Relaxed surfaces of MgGeTeO6 (P42nm)

Miller indices refer to the conventional cell with roughly a = 4.5 Å, c = 9.0 Å. A slab's termination, or an adsorbate's site, needn't be the most stable one. Unless it was free, the lattice is the bulk crystal's, which may come from another functional.

A (100) slab (6 Ge, 6 Mg, 36 O and 6 Te atoms), relaxed in r2SCAN:
54
Lattice="4.5537 0 0 0 8.9249 0 0 0 27.5512" pbc="T T F"
O 1.697 2.821 6.963
O 1.747 6.199 6.986
O 1.341 0.05 7.211
Mg 2.252 4.549 7.92
Te 2.154 1.497 8.126
Ge 2.071 7.459 8.068
O 3.201 8.897 8.761
O 3.313 2.87 8.901
O 3.283 6.038 8.926
O 0.916 1.56 9.534
O 0.883 4.427 9.498
O 0.943 7.407 9.509
Te 4.531 5.944 10.337
Mg 4.476 0.002 10.38
Ge 4.521 2.973 10.369
O 3.57 1.57 11.233
O 3.675 4.426 11.192
O 3.576 7.357 11.267
O 1.296 2.901 11.741
O 1.318 6.017 11.737
O 1.373 8.904 11.803
Te 2.236 1.49 12.646
Mg 2.245 4.465 12.634
Ge 2.243 7.413 12.624
O 3.157 6.022 13.525
O 3.101 8.898 13.471
O 3.178 2.895 13.551
O 0.88 1.559 14.026
O 0.902 7.358 14
O 0.824 4.436 14.08
Mg 4.522 0.003 14.917
Ge 4.52 2.951 14.927
Te 4.513 5.952 14.906
O 3.65 4.441 15.748
O 3.595 1.554 15.814
O 3.572 7.364 15.81
O 1.3 2.895 16.284
O 1.293 6.032 16.319
O 1.398 8.888 16.359
Te 2.254 1.482 17.214
Mg 2.199 4.464 17.171
Ge 2.244 7.436 17.182
O 3.22 2.945 18.043
O 3.193 6.023 18.017
O 3.16 8.89 18.054
O 1.007 1.576 18.625
O 1.036 7.333 18.65
O 0.924 4.435 18.791
Te 4.43 5.96 19.425
Ge 4.347 2.996 19.484
Mg 4.529 0.087 19.632
O 3.618 4.513 20.34
O 4.024 1.736 20.566
O 3.974 7.284 20.589

A (110) slab (8 Ge, 8 Mg, 48 O and 8 Te atoms), relaxed in r2SCAN:
72
Lattice="6.4399 0 0 0 8.9249 0 0 0 26.5919" pbc="T T F"
O 0 0.062 7.054
O 0 2.916 7.063
O 0 6.126 7.084
Ge 0 7.468 8.125
Mg 0 4.547 8.179
Te 0 1.551 8.252
O 2.012 1.623 8.321
O 4.428 1.623 8.321
O 1.998 7.36 8.318
O 4.442 7.36 8.318
O 2.041 4.442 8.397
O 4.399 4.442 8.397
Mg 3.22 0.041 8.522
Te 3.22 5.957 8.644
Ge 3.22 2.953 8.681
O 0 8.905 9.472
O 0 2.89 9.713
O 0 6.019 9.711
O 3.22 2.929 10.471
O 3.22 5.995 10.493
O 3.22 8.898 10.532
Mg 0 8.917 11.517
O 1.295 1.542 11.65
O 5.145 1.542 11.65
Ge 0 2.947 11.576
Te 0 5.944 11.59
O 1.206 4.419 11.682
O 5.234 4.419 11.682
O 1.324 7.368 11.664
O 5.116 7.368 11.664
Te 3.22 1.468 11.766
Mg 3.22 4.455 11.843
Ge 3.22 7.43 11.803
O 3.22 6.037 13.038
O 3.22 8.897 12.97
O 3.22 2.861 13.057
O 0 2.861 13.535
O 0 6.037 13.554
O 0 8.897 13.622
Mg 0 4.455 14.749
Te 0 1.468 14.826
Ge 0 7.43 14.789
O 1.925 1.542 14.942
O 4.514 1.542 14.942
O 2.014 4.419 14.91
O 4.426 4.419 14.91
O 1.896 7.368 14.928
O 4.543 7.368 14.928
Ge 3.22 2.947 15.016
Te 3.22 5.944 15.001
Mg 3.22 8.917 15.075
O 0 2.929 16.121
O 0 5.995 16.099
O 0 8.898 16.06
O 3.22 2.89 16.879
O 3.22 6.019 16.881
O 3.22 8.905 17.12
Ge 0 2.953 17.911
Te 0 5.957 17.948
Mg 0 0.041 18.07
O 1.179 4.442 18.195
O 5.26 4.442 18.195
O 1.208 1.623 18.271
Te 3.22 1.551 18.34
O 5.232 1.623 18.271
O 1.222 7.36 18.274
O 5.218 7.36 18.274
Mg 3.22 4.547 18.413
Ge 3.22 7.468 18.467
O 3.22 0.062 19.538
O 3.22 2.916 19.529
O 3.22 6.126 19.508

A (111) slab (8 Ge, 8 Mg, 48 O and 8 Te atoms), relaxed in r2SCAN with the first 28 atoms held:
72
Lattice="6.4399 0 0 3.2199 9.488 0 0 0 26.1678" pbc="T T F"
Te 6.44 8.715 10.939
O 4.503 8.783 10.964
O 8.377 8.783 10.964
O 3.22 3.928 11.271
Ge 6.44 0.603 11.436
O 6.44 6.882 11.553
O 1.2 1.999 11.939
Mg 3.22 2.028 11.95
O 5.24 1.999 11.939
O 3.22 6.603 12.325
Te 6.44 3.425 12.454
O 3.22 0.109 12.646
O 5.134 4.75 12.932
O 7.746 4.75 12.932
Ge 3.22 4.801 12.95
O 3.22 9.391 13.218
Mg 6.44 6.225 13.464
O 3.22 3.057 13.685
Te 3.22 7.623 13.968
O 5.157 7.69 13.993
O 7.723 7.69 13.993
O 6.44 2.835 14.3
Ge 6.44 8.998 14.465
O 3.22 5.789 14.582
O 2.02 0.906 14.968
O 4.42 0.906 14.968
Mg 6.44 0.935 14.979
O 6.44 5.511 15.354
O 6.411 2.092 7.035
O 2.985 5.277 7.673
O 4.399 0.576 7.766
O 1.856 0.468 7.88
Te 6.355 0.533 7.998
Mg 8.03 6.695 7.958
O 3.003 8.18 8.145
O 6.575 5.306 8.275
Ge 3.137 1.599 8.542
Mg 6.413 3.355 8.661
O 4.383 3.098 8.837
O 1.978 3.029 8.915
O 6.498 7.738 9.289
Te 3.186 4.52 9.356
O 6.372 1.306 9.698
O 4.493 5.864 9.893
O 8.371 5.93 9.944
Ge 6.355 5.891 9.957
O 3.221 1 10.245
Mg 3.252 7.334 10.438
O 6.431 4.143 10.657
Te 3.22 2.324 15.44
O 3.22 8.56 15.653
O 1.92 3.605 16.011
O 4.521 3.605 16.011
Ge 6.44 3.76 15.974
O 6.44 8.256 16.214
Mg 3.22 5.054 16.71
O 6.44 1.954 16.82
Te 6.44 6.48 17.1
O 4.45 6.581 17.094
O 8.43 6.581 17.094
O 3.22 1.609 17.278
Ge 3.22 7.915 17.324
O 6.44 4.628 17.619
Mg 6.44 9.188 17.979
O 4.403 9.168 18.109
O 8.477 9.168 18.109
Te 6.44 1.213 18.547
O 3.22 4.325 18.573
Ge 3.22 2.675 18.745
O 6.44 7.347 18.704
O 1.629 1.985 19.422
O 4.812 1.986 19.422

A (210) slab (10 Ge, 10 Mg, 60 O and 10 Te atoms), relaxed in r2SCAN with the first 36 atoms held:
90
Lattice="8.9249 0 0 0 10.1823 0 0 0 25.1361" pbc="T T F"
Te 1.502 1.018 10.628
Mg 4.479 1.018 10.628
Ge 7.427 1.018 10.628
O 7.373 2.834 11.233
O 1.574 2.856 11.24
O 4.448 2.935 11.267
O 2.911 7.541 11.425
O 6.036 7.533 11.447
O 8.91 7.507 11.526
Mg 0.017 4.073 11.646
Ge 2.965 4.073 11.646
Te 5.964 4.073 11.646
O 6.036 0.613 11.845
O 8.91 0.639 11.766
O 2.911 0.605 11.867
O 4.448 5.211 12.025
O 1.574 5.29 12.052
O 7.373 5.312 12.059
Te 1.502 7.128 12.664
Mg 4.479 7.128 12.664
Ge 7.427 7.128 12.664
O 7.373 8.943 13.269
O 1.574 8.965 13.277
O 4.448 9.044 13.303
O 2.911 3.468 13.462
O 6.036 3.46 13.484
O 8.91 3.434 13.562
Mg 0.017 0 13.682
Ge 2.965 0 13.682
Te 5.964 0 13.682
O 8.91 6.748 13.802
O 2.911 6.715 13.903
O 6.036 6.722 13.881
O 4.448 1.138 14.062
O 1.574 1.217 14.088
O 7.373 1.239 14.095
O 7.261 0.845 6.81
O 1.749 0.952 6.803
O 4.484 0.706 7.25
O 0.033 5.431 7.322
O 2.912 5.48 7.328
Mg 0.091 1.831 7.386
O 6.147 5.434 7.369
Ge 2.96 1.829 7.616
Te 5.956 1.845 7.605
O 4.452 3.091 7.675
O 7.398 3.131 7.825
O 1.583 3.175 7.922
Ge 7.483 4.943 8.344
Te 1.54 5.03 8.431
Mg 4.529 5.049 8.389
O 7.324 7.151 8.924
O 1.597 7.075 9.032
O 4.43 7.045 9.108
O 8.915 1.312 9.438
O 2.937 1.4 9.421
O 6.035 1.402 9.439
Mg 0.021 8.14 9.573
O 8.896 4.781 9.66
Ge 2.928 8.048 9.7
Te 5.938 8.099 9.677
O 2.899 4.71 9.849
O 6.048 4.687 9.827
O 4.421 9.284 9.897
O 1.607 9.367 9.898
O 7.327 9.421 9.909
Te 1.518 3.02 14.769
Ge 7.423 2.966 14.814
Mg 4.505 2.982 14.856
O 4.412 4.982 15.436
O 7.387 4.943 15.5
O 1.616 4.966 15.512
O 6.047 9.521 15.473
O 2.892 9.561 15.493
Ge 2.972 6.141 15.602
Mg 0.041 6.112 15.732
Te 5.956 6.154 15.678
O 8.918 9.565 15.659
O 0.011 2.7 15.896
O 6.118 2.687 15.931
O 2.859 2.64 15.953
O 4.39 7.254 16.271
O 1.641 7.23 16.384
O 7.402 7.293 16.371
Te 1.524 9.108 16.802
Ge 7.456 9.103 16.859
Mg 4.562 9.415 16.906
O 0.056 8.892 17.978
O 2.839 9.398 18.021
O 6.213 9.407 17.964
